Relaxed structures: amorphous SiO2/HfO2 with an oxide layer of 75% Pm and 25% Sr

Each slab has the added oxide between SiO2 below and HfO2 above. Learned potentials melted, quenched and relaxed it. DFT then relaxed only its middle, for up to 12 steps.

A slab (Hf24O107Pm6Si24Sr2), relaxed in r2SCAN:
163
Lattice="10.5 0 0 0 10.5 0 0 0 29" pbc="T T F"
O 6.974 1.133 5.044
O 4.211 0.313 5.225
O 9.504 0.503 5.234
O 8.792 3.213 5.234
O 1.548 0.157 5.269
Si 8.408 1.641 5.633
O 10.424 8.464 5.762
Si 5.689 0.572 5.895
Si 2.854 0.858 5.941
O 9.564 5.928 5.882
Si 0.152 10.073 5.928
O 3.076 2.492 6.016
Si 8.686 4.574 6.179
O 7.142 5.053 6.161
O 6.045 9.573 6.389
Si 9.586 7.378 6.659
O 4.683 4.481 6.778
O 8.088 7.968 6.759
O 5.433 1.809 6.931
Si 4.251 2.934 7.077
Si 5.97 5.375 7.225
O 8.391 1.663 7.268
O 5.741 6.997 7.304
Si 6.633 8.383 7.302
O 2.651 0.529 7.551
O 0.504 2.255 7.606
O 0.215 10.229 7.563
O 9.149 4.119 7.673
Si 9.465 2.589 8.07
Si 1.196 0.878 8.185
O 10.138 7.206 8.193
O 3.826 2.789 8.617
O 1.647 4.961 8.612
O 6.43 4.784 8.661
O 6.766 9.087 8.744
Si 0.671 6.228 9.134
Si 2.867 4.071 9.383
O 9.428 2.36 9.697
O 4.072 5.174 9.709
O 1.134 0.936 9.791
O 1.731 7.285 9.773
Si 6.193 9.79 10.05
Si 5.631 4.833 10.056
O 6.337 0.895 10.188
O 4.676 9.32 10.343
O 10.252 5.668 10.384
Si 10.259 1.264 10.608
O 9.341 10.428 10.56
O 5.567 3.349 10.807
O 2.381 3.663 10.833
O 6.235 5.761 11.185
O 9.287 7.863 11.22
O 3.998 1.146 11.254
Si 5.526 1.781 11.314
Si 2.169 7.658 11.292
O 7.078 9.159 11.261
O 2.261 9.302 11.308
Si 3.698 10.053 11.448
Si 8.682 9.297 11.481
Si 10.019 6.533 11.757
O 3.482 6.94 11.867
O 0.026 1.706 12.14
O 0.989 7.033 12.269
Pm 3.438 4.766 12.437
Sr 7.385 4.122 12.662
O 6.184 1.881 12.754
Sr 5.749 7.646 12.815
O 9.212 5.806 12.944
O 4.218 9.654 12.922
O 8.79 9.739 13
O 2.303 1.3 13.614
Si 0.734 1.61 13.638
O 5.473 5.08 13.791
Si 9.459 9.6 14.435
O 0.066 0.332 14.476
O 0.354 2.909 14.506
O 3.102 5.571 14.543
O 7.456 7.546 14.52
Hf 3.744 0.157 14.599
O 10.262 8.243 14.786
Si 4.648 5.587 15.077
Hf 9.059 6.467 15.075
O 5.576 9.862 15.174
O 4.454 1.872 15.428
O 0.43 5.733 15.478
O 4.962 7.094 15.625
O 2.476 9.596 15.612
O 8.434 9.978 15.601
Pm 1.981 7.305 15.731
Pm 6.722 1.194 15.865
O 8.648 4.666 16.049
Hf 0.156 3.907 16.308
Hf 6.721 8.474 16.254
O 4.808 4.679 16.417
Pm 0.678 0.003 16.848
O 8.425 7.174 16.909
Hf 3.867 2.887 17.081
O 2.051 3.81 17.067
O 10.029 2.059 17.242
O 6.799 10.159 17.454
O 2.63 1.253 17.616
O 0.748 8.318 17.649
O 5.827 2.305 17.655
O 2.859 6.59 17.79
O 5.93 7.784 18.002
Hf 4.878 6.106 18.111
O 10.387 4.839 18.229
Hf 8.474 5.542 18.233
O 9.483 10.3 18.729
O 6.519 5.133 18.769
O 8.268 3.513 18.9
O 4.157 4.034 18.869
O 3.853 9.572 19.037
Hf 9.481 1.852 19.145
Pm 1.92 4.657 19.301
Hf 2.601 8.026 19.284
Hf 10.047 8.462 19.292
Hf 6.278 3.154 19.36
Hf 2.705 0.683 19.496
Pm 6.069 9.848 19.454
O 8.554 7.048 19.612
O 1.341 9.649 19.707
O 7.588 1.433 19.939
O 0.941 1.898 19.866
O 4.189 6.817 19.917
O 4.527 1.481 19.965
O 0.986 6.91 19.95
O 2.669 3.064 21.556
O 6.181 3.062 21.559
O 9.677 3.064 21.559
O 2.673 8.312 21.551
O 6.181 8.312 21.553
O 9.676 8.312 21.552
O 6.177 0.534 21.748
O 6.173 5.782 21.747
O 2.672 0.535 21.751
O 9.674 0.536 21.753
O 2.675 5.784 21.752
O 9.673 5.783 21.752
Hf 4.424 1.649 22.035
Hf 0.923 1.651 22.043
Hf 7.926 1.653 22.04
Hf 0.923 6.898 22.033
Hf 4.425 6.899 22.036
Hf 7.924 6.9 22.034
Hf 2.673 4.312 23.143
Hf 6.174 4.315 23.142
Hf 9.673 4.313 23.145
Hf 2.673 9.56 23.138
Hf 6.176 9.563 23.138
Hf 9.674 9.56 23.139
O 0.926 3.017 23.519
O 4.421 3.017 23.507
O 7.929 3.018 23.517
O 0.926 8.263 23.508
O 4.425 8.267 23.506
O 7.927 8.266 23.509
O 0.923 0.206 23.569
O 4.425 0.208 23.561
O 7.923 0.21 23.567
O 0.922 5.46 23.566
O 4.425 5.46 23.569
O 7.92 5.461 23.566

A slab (Hf24O107Pm6Si24Sr2), relaxed in r2SCAN:
163
Lattice="10.5 0 0 0 10.5 0 0 0 29" pbc="T T F"
O 3.003 5.303 5.109
O 2.218 7.992 5.143
O 0.328 6.162 5.342
O 0.389 10.054 5.379
Si 1.937 6.441 5.647
O 3.007 0.001 5.672
O 3.948 2.685 5.663
O 8.006 0.011 5.8
O 5.602 4.932 5.889
O 9.13 8.247 5.868
Si 1.809 9.397 5.905
Si 4.059 4.326 5.955
O 8.254 5.712 6.107
Si 9.542 6.713 6.22
Si 9.46 9.825 6.163
Si 3.913 1.186 6.382
O 5.473 0.71 6.538
Si 6.841 5.403 6.887
Si 6.946 0.243 7.044
O 2.064 6.485 7.272
O 3.537 4.511 7.436
O 1.465 8.93 7.467
O 6.519 6.773 7.71
O 10.076 6.903 7.747
O 9.767 10.467 7.653
O 3.166 1.264 7.827
O 7.048 4.171 7.942
O 6.835 9.361 7.914
O 7.665 1.368 7.995
Si 1.074 7.456 8.108
Si 9.141 1.09 8.669
Si 6.793 7.977 8.769
O 10.055 2.446 8.905
Si 3.808 4.973 8.966
O 3.544 9.358 9.016
O 3.948 6.583 9.085
Si 3.501 0.476 9.254
Si 6.744 4.282 9.546
O 5.093 4.141 9.58
O 10.25 4.956 9.614
O 1.22 7.099 9.677
O 4.96 0.993 9.785
O 2.432 4.609 9.761
O 8.098 7.816 9.761
Si 4.036 8.021 9.873
O 5.653 8.194 9.903
Si 9.662 3.491 10.054
O 9.067 0.495 10.19
O 7.994 3.42 10.205
Si 1.155 5.491 10.197
O 6.92 5.673 10.331
O 2.506 0.778 10.563
Si 7.785 6.835 11.038
Si 5.442 0.997 11.344
O 0.038 3.127 11.318
O 3.325 8.023 11.288
O 6.846 0.262 11.471
Si 8.433 0.489 11.689
O 1.271 5.73 11.798
O 9.147 6.309 11.796
Sr 0.847 8.248 11.926
O 5.296 2.473 11.997
O 4.396 0.017 12.18
Si 2.825 0.552 12.179
O 7.012 7.325 12.395
O 9.087 9.621 12.371
O 3.918 5.357 12.522
O 8.636 1.627 12.787
Si 2.366 5.596 13.022
O 1.812 10.122 12.98
O 2.874 1.834 13.215
Hf 4.113 3.494 13.234
Sr 4.751 8.1 13.242
Pm 9.902 3.394 13.343
O 7.734 4.394 13.685
Hf 8.426 6.418 13.693
O 2.116 4.173 13.756
O 2.185 6.944 13.87
Si 8.992 9.482 14.019
O 9.633 7.982 14.245
O 7.496 9.579 14.608
O 9.936 5.39 14.707
O 9.927 0.051 14.761
O 5.301 3.925 14.774
Si 6.756 4.598 14.984
O 6.826 6.263 15.047
Pm 1.502 0.784 15.106
O 10.212 2.634 15.56
O 4.719 8.818 15.658
Pm 0.938 7.169 15.812
O 1.846 9.214 15.871
Pm 8.176 1.099 16.029
O 7.516 3.934 16.303
Hf 10.058 4.408 16.524
Pm 6.739 8.259 16.541
O 1.406 4.917 16.751
O 9.503 6.464 17.134
Hf 3.436 9.215 17.109
O 8.59 9.556 17.056
O 2.778 0.804 17.197
O 6.331 0.951 17.354
O 2.555 7.232 17.646
O 6.065 6.106 17.721
O 9.345 1.291 17.998
Hf 6.901 4.318 18.285
O 5.123 8.668 18.337
O 9.309 4.277 18.442
Pm 2.816 4.577 18.465
O 5.138 3.419 18.556
Hf 9.054 9.789 18.914
O 1.292 2.863 18.962
O 2.442 9.461 19.016
Hf 2.245 1.003 19.134
Hf 9.319 6.512 19.103
O 7.811 8.042 19.065
O 10.491 8.264 19.131
Hf 5.968 1.49 19.164
Hf 5.819 7.178 19.375
Hf 9.674 2.476 19.461
O 7.561 2.808 19.464
Hf 1.913 7.637 19.477
O 4.119 0.844 19.83
O 7.474 5.647 19.825
O 0.738 5.861 19.767
O 3.97 6.151 19.805
O 7.542 0.25 19.886
O 0.332 0.53 19.865
O 2.308 1.805 21.496
O 5.805 1.806 21.492
O 9.306 1.807 21.493
O 2.308 7.053 21.479
O 5.811 7.056 21.478
O 9.315 7.053 21.477
O 2.311 4.523 21.679
O 5.81 4.526 21.671
O 9.31 4.525 21.677
O 2.309 9.778 21.683
O 5.808 9.78 21.687
O 9.311 9.779 21.681
Hf 0.56 0.394 21.975
Hf 4.059 0.395 21.979
Hf 7.56 0.395 21.976
Hf 0.561 5.64 21.959
Hf 4.06 5.642 21.958
Hf 7.56 5.644 21.957
Hf 2.31 3.058 23.077
Hf 5.809 3.061 23.073
Hf 9.308 3.059 23.075
Hf 2.309 8.302 23.067
Hf 5.81 8.304 23.069
Hf 9.312 8.302 23.065
O 0.555 1.76 23.45
O 7.557 1.765 23.448
O 0.559 7.004 23.435
O 4.063 7.01 23.43
O 7.562 7.011 23.43
O 4.061 1.763 23.453
O 0.56 4.203 23.493
O 4.061 4.207 23.493
O 7.557 4.209 23.491
O 0.56 9.447 23.497
O 4.056 9.45 23.502
O 7.563 9.451 23.497

A slab (Hf24O107Pm6Si24Sr2), relaxed in r2SCAN:
163
Lattice="10.5 0 0 0 10.5 0 0 0 29" pbc="T T F"
O 5.545 3.432 5.134
O 0.218 3.483 5.129
O 7.656 1.917 5.202
O 2.867 2.865 5.167
O 0.972 0.906 5.265
O 0.403 8.743 5.322
O 8.999 10.304 5.322
O 10.279 6.094 5.439
O 8.203 4.44 5.538
Si 1.363 2.436 5.656
Si 7.058 3.302 5.75
Si 0.024 10.211 5.844
Si 9.795 4.607 5.889
O 2.228 7.192 5.852
Si 4.264 2.882 6.013
Si 7.805 0.562 6.067
Si 0.621 7.326 6.062
O 6.435 10.212 6.063
O 4.045 9.175 6.312
O 4.459 1.349 6.542
Si 5.028 10.358 6.845
Si 3.308 7.849 6.861
O 4.31 6.599 7.151
O 1.403 2.57 7.277
O 6.815 3.069 7.321
O 4.238 3.925 7.27
O 10.083 4.404 7.501
O 0.079 10.281 7.481
O 8.265 0.832 7.612
O 0.199 7.421 7.647
O 2.075 5.135 7.682
Si 3.682 5.298 7.904
Si 1.043 3.939 8.077
O 2.537 8.238 8.249
O 5.268 10.115 8.424
Si 9.358 0.05 8.533
O 5.951 5.223 8.534
Si 6.461 3.677 8.772
Si 1.138 7.791 8.867
O 8.92 9.191 9.183
O 7.563 7.14 9.258
O 3.551 5.35 9.547
O 5.051 7.584 9.506
O 5.352 2.798 9.57
Si 6.17 6.432 9.599
O 10.051 0.979 9.65
O 1.343 3.805 9.667
Si 5.215 9.188 9.759
O 7.662 3.865 9.873
Si 7.976 8.398 10.215
O 0.778 7.598 10.33
O 6.651 9.338 10.499
Si 2.5 4.58 10.584
O 3.903 9.545 10.589
O 2.084 0.982 10.728
Si 0.46 1.036 11.024
Si 4.897 2.754 11.143
O 6.276 5.753 11.088
O 3.554 3.618 11.374
Si 7.231 4.449 11.364
Si 3.31 0.237 11.527
O 8.616 7.849 11.517
O 4.591 1.268 11.619
O 1.78 5.504 11.656
O 10.47 2.279 11.889
O 0.253 10.162 11.867
O 6.191 3.33 12.022
Pm 10.169 6.52 12.208
O 8.507 4.64 12.312
O 3.009 10.139 12.957
Sr 3.128 6.551 13.424
Si 10.206 9.954 13.373
O 8.8 0.311 13.451
Pm 9.094 2.685 13.512
O 10.163 8.332 13.596
O 0.34 3.399 14.61
O 2.905 4.349 14.59
O 0.829 6.04 14.57
O 0.632 10.393 14.66
O 4.959 6.096 14.87
O 5.375 9.1 14.903
Pm 7.131 0.039 15.011
O 5.213 1.528 15.085
Si 1.375 4.556 15.081
Pm 3.538 10.443 15.074
Pm 5.092 3.782 15.538
Pm 0.156 8.197 15.821
O 2.96 8.232 15.823
O 8.42 1.792 15.873
Hf 4.976 7.565 16.045
O 8.406 8.948 16.067
O 7.096 4.757 16.159
Sr 0.471 1.674 16.374
O 1.396 4.372 16.722
O 1.261 9.992 17.387
O 6.484 7.331 17.492
O 4.117 10.001 17.547
O 4.009 3.949 17.573
O 1.336 7.028 17.708
O 9.144 6.956 17.743
Hf 8.075 1.782 17.841
O 9.224 3.601 17.773
Hf 7.86 5.237 17.814
O 3.945 6.93 17.832
O 9.298 0.068 17.926
O 6.742 0.163 17.859
Hf 2.566 5.342 18.043
Hf 7.943 8.847 18.04
Hf 2.615 8.687 18.051
O 6.547 2.957 18.209
O 0.985 1.844 18.928
O 6.384 5.32 19.238
Hf 5.157 10.394 19.192
Hf 5.041 3.596 19.281
Hf 10.472 6.957 19.333
Hf 5.352 7.053 19.346
Hf 0.203 10.469 19.299
Hf 10.402 3.477 19.394
O 1.17 5.107 19.436
O 1.238 8.718 19.621
O 6.446 8.767 19.559
O 4.31 1.724 19.716
O 9.201 8.698 19.721
O 9.014 1.863 19.801
O 3.85 5.295 19.806
O 9.152 5.298 19.802
O 3.901 8.753 19.769
O 5.078 0.015 21.439
O 10.328 0.015 21.438
O 5.076 3.515 21.436
O 10.327 3.516 21.438
O 5.079 7.017 21.438
O 10.329 7.016 21.439
O 2.55 0.011 21.634
O 7.8 0.012 21.633
O 2.549 3.513 21.632
O 7.8 3.513 21.632
O 2.549 7.012 21.633
O 7.801 7.012 21.634
Hf 3.663 1.762 21.921
Hf 8.914 1.763 21.92
Hf 3.663 5.262 21.921
Hf 8.915 5.262 21.922
Hf 3.665 8.762 21.923
Hf 8.914 8.763 21.922
Hf 1.078 0.009 23.023
Hf 6.328 0.01 23.022
Hf 1.078 3.511 23.021
Hf 6.327 3.511 23.022
Hf 1.078 7.011 23.024
Hf 6.328 7.011 23.023
O 2.223 1.761 23.444
O 5.031 1.766 23.394
O 7.473 1.76 23.444
O 10.282 1.765 23.395
O 2.224 5.261 23.447
O 5.032 5.265 23.393
O 7.474 5.261 23.446
O 10.281 5.265 23.396
O 2.223 8.759 23.446
O 5.031 8.765 23.397
O 7.473 8.76 23.445
O 10.281 8.766 23.398

A slab (Hf24O107Pm6Si24Sr2), relaxed in r2SCAN:
163
Lattice="10.5 0 0 0 10.5 0 0 0 29" pbc="T T F"
O 1.528 5.65 5.08
O 10.086 7.745 5.179
O 4.692 8.739 5.221
O 2.846 0.21 5.328
O 2.357 2.89 5.281
O 7.409 8.107 5.267
O 0.362 1.265 5.355
O 3.949 4.829 5.705
O 2.122 8.178 5.699
O 8.904 10.155 5.749
Si 1.901 1.433 5.843
Si 2.369 4.428 5.835
Si 0.961 7.053 5.761
Si 8.849 8.543 5.9
Si 3.306 9.261 5.927
O 8.444 2.309 5.98
O 6.804 4.389 5.993
Si 5.981 8.136 6.031
Si 9.491 1.085 6.2
Si 5.364 5.053 6.474
O 5.612 6.641 6.514
Si 8.04 3.655 6.804
O 9.398 4.539 7.056
O 1.598 4.3 7.29
O 0.579 6.617 7.278
O 6.166 9.104 7.339
O 1.927 1.31 7.476
O 8.875 8.168 7.474
O 3.611 9.394 7.526
O 9.86 1.13 7.788
Si 0.256 5.11 7.794
O 5.057 4.369 7.905
O 7.438 3.297 8.281
Si 4.966 9.235 8.418
Si 0.757 1.27 8.592
O 4.888 0.263 9.025
Si 6.073 3.723 9.044
Si 8.792 7.972 9.075
O 8.524 6.354 9.235
O 0.612 2.627 9.435
O 0.427 5.199 9.402
O 1.056 0.054 9.598
O 5.11 8.34 9.766
O 7.605 8.822 9.768
O 5.592 2.506 9.95
O 10.114 8.425 9.869
O 6.553 4.867 10.106
Si 0.199 3.871 10.33
Si 4.985 1.054 10.443
Si 8.082 5.296 10.38
O 9.042 3.925 10.551
Si 6.329 8.96 10.737
Si 0.135 9.774 10.737
O 6.067 0.009 11.202
O 9.515 0.323 11.215
O 3.793 1.427 11.431
Sr 1.69 6.527 11.613
O 1.019 3.994 11.661
O 8.232 6.035 11.775
O 1.002 9.082 11.909
O 6.465 8.001 12.007
Pm 8.976 2.071 12.542
Pm 2.695 2.711 12.98
O 3.25 4.89 13.139
Si 8.951 5.932 13.217
O 10.35 6.684 13.21
O 0.567 2.062 13.585
Si 6.405 7.596 13.559
O 8.957 4.418 13.723
O 2.725 7.4 13.714
O 5.247 6.512 13.867
O 9.609 0.039 14.131
Si 3.626 6.101 14.119
O 7.871 6.912 14.102
Pm 0.75 8.572 14.15
O 7.766 2.242 14.424
O 6.143 8.844 14.501
Si 0.101 1.125 14.818
O 3.148 1.919 15.14
O 1.298 0.121 15.415
Sr 7.56 0.078 15.409
Hf 8.614 3.641 15.693
O 3.59 5.919 15.723
O 9.961 1.928 16.041
O 9.915 8.287 16.041
Si 2.731 0.726 16.102
O 7.239 5.066 16.21
O 9.883 5.198 16.227
Pm 4.917 7.827 16.227
Hf 8.548 6.88 16.305
O 3.679 9.926 16.295
O 7.291 8.404 16.988
O 2.165 0.969 17.673
Pm 10.489 10.025 17.746
O 8.547 3.429 17.846
O 8.303 0.516 17.945
O 1.363 3.472 17.947
Pm 3.305 4.737 17.861
O 5.267 3.475 17.963
O 5.285 6.184 17.977
O 1.396 6.113 18.112
O 1.844 8.784 18.093
O 8.568 6.148 18.193
O 5.172 0.714 18.273
Hf 6.795 4.696 18.314
Hf 10.381 4.766 18.328
O 5.015 8.723 18.27
Hf 3.416 9.931 18.618
Hf 6.731 9.924 18.597
O 10.121 8.474 19.383
Hf 8.623 2.04 19.544
Hf 1.573 2.222 19.571
Hf 5.105 2.227 19.622
Hf 1.568 7.398 19.608
O 3.338 3.22 19.71
Hf 5.029 7.236 19.721
O 10.449 0.786 19.788
O 6.938 3.222 19.821
O 10.241 3.305 19.847
Hf 8.603 7.314 19.81
O 6.943 8.467 19.918
O 3.364 5.997 19.994
O 3.236 0.747 20.128
O 6.787 5.9 20.1
O 10.316 5.986 20.135
O 3.343 8.497 20.078
O 6.936 0.701 20.164
O 1.593 1.854 21.771
O 5.093 1.852 21.773
O 8.596 1.855 21.772
O 1.596 7.102 21.771
O 5.094 7.102 21.768
O 8.594 7.105 21.77
O 1.598 4.576 21.967
O 5.096 4.576 21.968
O 8.596 4.577 21.966
O 1.6 9.827 21.969
O 5.097 9.826 21.968
O 8.596 9.828 21.967
Hf 3.349 0.441 22.258
Hf 6.847 0.441 22.257
Hf 10.348 0.441 22.255
Hf 3.347 5.691 22.255
Hf 6.846 5.691 22.254
Hf 10.347 5.691 22.253
Hf 1.597 3.104 23.356
Hf 5.097 3.106 23.357
Hf 8.597 3.106 23.356
Hf 1.598 8.354 23.355
Hf 5.096 8.353 23.355
Hf 8.595 8.355 23.355
O 3.344 1.813 23.727
O 6.846 1.812 23.727
O 10.347 1.809 23.728
O 3.349 7.062 23.725
O 6.845 7.061 23.725
O 10.345 7.059 23.725
O 3.347 4.254 23.785
O 6.847 4.253 23.782
O 10.347 4.25 23.778
O 3.347 9.503 23.787
O 6.846 9.502 23.783
O 10.347 9.499 23.778

A slab (Hf24O107Pm6Si24Sr2), relaxed in r2SCAN:
163
Lattice="10.5 0 0 0 10.5 0 0 0 29" pbc="T T F"
O 2.196 9.582 5.011
O 3.457 1.497 5.15
O 4.907 9.695 5.169
O 2.229 6.995 5.295
O 3.56 4.339 5.393
O 10.252 8.343 5.526
Si 3.481 10.419 5.581
Si 1.383 8.343 5.729
O 7.583 8.795 5.781
Si 3.714 2.834 6.08
Si 2.72 5.62 6.059
Si 6.082 9.27 6.245
O 10.402 2.577 6.29
O 9.355 0.16 6.366
O 1.267 4.969 6.38
Si 9.071 9.065 6.437
O 5.261 2.635 6.6
O 6.335 0.138 7.061
Si 9.438 1.567 7.146
Si 0.986 3.529 7.054
O 5.471 8.047 7.109
O 2.467 2.821 7.177
O 3.37 10.364 7.221
O 7.912 2.169 7.299
O 3.667 6.087 7.306
O 1.453 8.596 7.335
Si 6.341 1.71 7.416
O 9.073 8.654 8.025
Si 4.519 7.212 8.118
Si 2.511 9.425 8.239
O 0.241 3.894 8.427
O 10.253 1.353 8.54
O 9.43 6.233 8.766
O 3.45 8.221 8.829
O 5.845 1.6 8.961
Si 9.194 7.724 9.272
O 5.429 6.873 9.434
O 1.683 10.273 9.351
Si 9.983 4.841 9.507
Si 0.833 1.138 9.753
O 7.809 7.726 9.988
O 1.927 2.233 10.121
Si 6.168 0.636 10.236
O 6.063 9.494 10.209
O 8.951 3.727 10.265
O 10.367 8.094 10.305
Si 6.301 7.83 10.481
O 7.621 1.208 10.716
O 0.291 5.503 10.793
O 10.203 1.236 10.996
Si 8.876 2.208 11.107
O 4.908 0.996 11.233
Si 0.057 7.008 11.512
Pm 3.162 2.651 11.898
O 3.364 9.357 11.937
O 4.849 4.35 11.991
O 6.434 7.259 11.978
O 1.32 7.524 12.316
O 3.757 6.891 12.447
O 9.21 6.944 12.394
Si 4.449 10.474 12.477
O 8.672 2.714 12.618
Pm 8.108 5.013 12.669
Si 2.746 8.115 12.787
Si 4.181 5.436 12.922
O 5.692 9.87 13.223
O 1.204 2.627 13.261
O 3.618 1.004 13.396
O 2.711 4.726 13.457
Pm 7.686 8.761 13.576
O 10.366 4.891 13.813
Si 1.23 4.059 13.956
O 10.016 9.431 13.971
Pm 10.044 1.169 14.302
O 4.998 5.596 14.35
O 2.548 8.49 14.353
O 7.61 5.522 14.824
O 7.809 0.27 14.879
O 6.316 7.872 15.04
Si 6.251 6.31 15.259
Hf 0.689 8.789 15.432
Sr 4.186 10.213 15.486
O 1.216 0.183 15.613
O 1.459 4.005 15.57
O 5.816 1.907 15.929
Si 7.347 1.359 15.96
O 8.643 2.392 15.997
Pm 3.315 5.36 16.04
O 9.348 7.643 15.985
Pm 9.898 5.357 16.053
O 1.492 6.851 16.271
O 5.596 6.109 16.713
Sr 1.764 2.116 17.34
O 3.83 0.897 17.591
O 7.336 0.873 17.586
O 3.801 3.715 17.66
O 0.295 8.938 17.737
O 10.268 1.021 17.843
O 10.313 3.791 17.797
Hf 8.848 7.843 17.938
O 6.958 8.737 17.907
O 3.648 8.751 17.853
Hf 5.28 2.27 17.975
O 7.031 3.441 18.016
O 3.459 6.314 18.042
Hf 8.854 2.341 18.23
Hf 1.75 7.455 18.349
Hf 5.288 7.506 18.294
O 7.801 6.223 18.431
O 10.36 6.437 18.379
Hf 3.592 10.234 19.327
Hf 7.102 10.194 19.422
Hf 0.13 10.307 19.381
O 1.89 0.761 19.455
O 5.433 0.858 19.505
Hf 0.245 4.774 19.516
Hf 3.559 4.811 19.469
Hf 6.967 4.783 19.476
O 5.335 6.039 19.649
O 8.713 0.946 19.785
O 1.858 3.557 19.838
O 1.852 6.041 19.806
O 8.9 8.848 19.77
O 5.229 3.507 19.878
O 8.848 3.775 19.918
O 1.841 8.793 19.885
O 5.343 8.815 19.912
O 0.083 4.72 21.569
O 3.582 4.719 21.571
O 7.085 4.721 21.57
O 0.083 9.968 21.551
O 3.58 9.967 21.551
O 7.082 9.968 21.553
O 0.085 2.197 21.76
O 3.587 2.194 21.76
O 7.086 2.196 21.761
O 0.083 7.442 21.752
O 3.585 7.442 21.754
O 7.084 7.441 21.753
Hf 1.834 8.559 22.036
Hf 5.335 8.559 22.036
Hf 8.835 8.557 22.036
Hf 1.836 3.311 22.056
Hf 5.335 3.311 22.056
Hf 8.835 3.312 22.056
Hf 0.085 0.722 23.139
Hf 3.585 0.72 23.139
Hf 7.086 0.722 23.14
Hf 0.084 5.978 23.149
Hf 3.584 5.979 23.15
Hf 7.084 5.978 23.15
O 1.832 4.686 23.524
O 5.334 4.687 23.524
O 8.833 4.686 23.525
O 1.835 9.933 23.504
O 5.333 9.933 23.503
O 8.837 9.931 23.504
O 1.836 1.872 23.575
O 5.337 1.871 23.578
O 8.835 1.871 23.578
O 1.833 7.128 23.569
O 5.334 7.129 23.571
O 8.834 7.128 23.571

A slab (Hf24O107Pm6Si24Sr2), relaxed in r2SCAN:
163
Lattice="10.5 0 0 0 10.5 0 0 0 29" pbc="T T F"
O 2.8 1.732 5.09
O 3.78 4.45 5.183
O 2.109 9.531 5.322
O 5.702 6.305 5.438
O 2.849 6.98 5.515
Si 4.111 5.93 5.834
Si 3.501 2.99 5.872
O 8.087 7.658 5.908
Si 2.239 0.499 6.021
O 0.204 7.961 6.22
Si 1.842 8.138 6.164
O 8.111 5.045 6.311
Si 7.133 6.383 6.31
O 0.777 1.049 6.447
O 4.866 2.257 6.362
O 9.102 10.183 6.426
O 8.94 2.442 6.735
Si 9.228 8.556 6.678
Si 9.775 1.052 7.035
O 2.535 3.349 7.137
O 3.264 0.193 7.302
Si 8.142 3.76 7.336
O 4.159 5.885 7.458
O 6.579 3.515 7.614
O 2.259 8.384 7.733
Si 5.511 2.351 7.837
O 6.653 6.576 7.852
O 4.837 8.443 7.866
Si 3.508 9.333 8.196
Si 5.133 6.892 8.301
O 8.918 8.432 8.268
O 6.283 1.079 8.482
O 9.939 0.973 8.655
Si 2.794 3.078 8.706
O 8.663 4.085 8.847
O 4.367 2.756 8.905
O 1.928 1.775 9.121
O 0.345 5.636 9.137
Si 0.468 1.615 9.745
Si 9.905 4.598 9.747
O 2.574 4.284 9.764
Si 8.463 8.751 9.783
O 3.355 9.548 9.767
O 5.009 6.633 9.875
Si 6.687 0.878 10.041
O 7.827 10.235 10.044
O 10.418 3.023 10.273
O 7.297 7.777 10.387
O 9.727 8.587 10.783
O 5.323 0.37 10.881
O 6.976 2.187 10.892
Si 5.914 7.297 11.026
O 0.615 0.724 11.132
Si 4.173 9.759 11.111
O 9.293 4.97 11.276
Si 2.696 4.302 11.385
O 4.974 8.478 11.671
O 3.186 2.863 11.863
O 3.798 5.4 11.943
O 1.334 4.793 12.104
O 3.108 10.389 12.162
Sr 8.872 2.552 12.273
O 6.219 6.315 12.301
Si 1.499 0.18 12.383
Si 9.968 8.386 12.362
Si 10.349 5.28 12.498
Pm 5.143 2.146 12.595
O 10.401 6.881 12.791
O 0.794 9.277 12.836
Si 4.888 5.623 13.097
O 8.797 8.848 13.349
O 1.406 1.216 13.644
O 7.161 1.527 13.692
O 9.823 4.375 13.719
O 5.375 4.223 13.769
O 4.575 6.704 14.225
Pm 7.22 7.541 14.466
O 3.872 1.866 14.62
Si 2.514 1.033 14.909
O 6.097 9.439 14.96
O 2.57 9.94 15.135
Hf 7.278 0.541 15.338
Pm 0.183 8.639 15.523
O 9.121 6.995 15.577
Sr 0.085 3.327 15.689
Pm 4.096 8.334 15.719
Pm 4.916 3.592 16.031
O 8.942 9.976 16.068
O 1.787 1.715 16.2
O 8.739 1.957 16.222
O 1.929 7.229 16.195
O 6.024 1.71 16.435
O 6.151 6.922 16.443
Pm 8.901 5.997 17.493
Hf 9.105 0.761 17.736
O 6.813 4.594 17.732
O 0.602 4.835 17.684
O 3.866 2.401 17.82
O 3.873 5.051 17.775
O 0.573 10.146 17.761
O 7.066 10.155 17.847
O 3.894 7.582 17.895
Hf 2.009 6.469 18.003
O 3.843 10.354 17.964
Hf 2.103 1.156 18.182
O 0.056 7.453 18.221
Hf 5.579 1.107 18.324
Hf 5.615 6.405 18.26
O 0.076 2.122 18.36
O 7.719 1.916 18.823
O 7.623 7.225 18.781
Hf 0.465 3.786 19.435
Hf 3.807 3.77 19.428
Hf 0.453 8.999 19.43
Hf 7.186 3.674 19.492
Hf 3.807 8.953 19.471
Hf 7.187 8.999 19.492
O 2.115 7.803 19.605
O 2.153 2.56 19.655
O 5.449 2.56 19.74
O 9.067 4.619 19.774
O 5.476 7.845 19.753
O 9.088 9.941 19.774
O 2.073 5.088 19.887
O 2.049 10.342 19.916
O 5.524 5.074 19.965
O 5.541 10.32 19.985
O 0.302 3.865 21.601
O 3.803 3.864 21.598
O 7.302 3.863 21.6
O 0.301 9.115 21.598
O 3.803 9.113 21.599
O 7.302 9.114 21.599
O 0.302 1.141 21.795
O 3.803 1.14 21.794
O 7.303 1.141 21.796
O 0.304 6.393 21.792
O 3.803 6.391 21.796
O 7.304 6.39 21.796
Hf 2.051 0.028 22.081
Hf 5.553 0.028 22.083
Hf 9.051 0.029 22.083
Hf 2.052 5.279 22.084
Hf 5.553 5.278 22.084
Hf 9.053 5.278 22.083
Hf 0.303 2.614 23.184
Hf 3.803 2.614 23.182
Hf 7.303 2.615 23.184
Hf 0.303 7.863 23.181
Hf 3.803 7.864 23.183
Hf 7.304 7.863 23.183
O 2.052 1.468 23.606
O 5.552 1.468 23.607
O 9.053 1.47 23.608
O 2.056 3.909 23.556
O 5.549 3.909 23.556
O 9.049 3.91 23.558
O 2.051 6.718 23.608
O 5.553 6.718 23.608
O 9.055 6.718 23.608
O 2.051 9.159 23.554
O 5.552 9.158 23.556
O 9.051 9.159 23.556
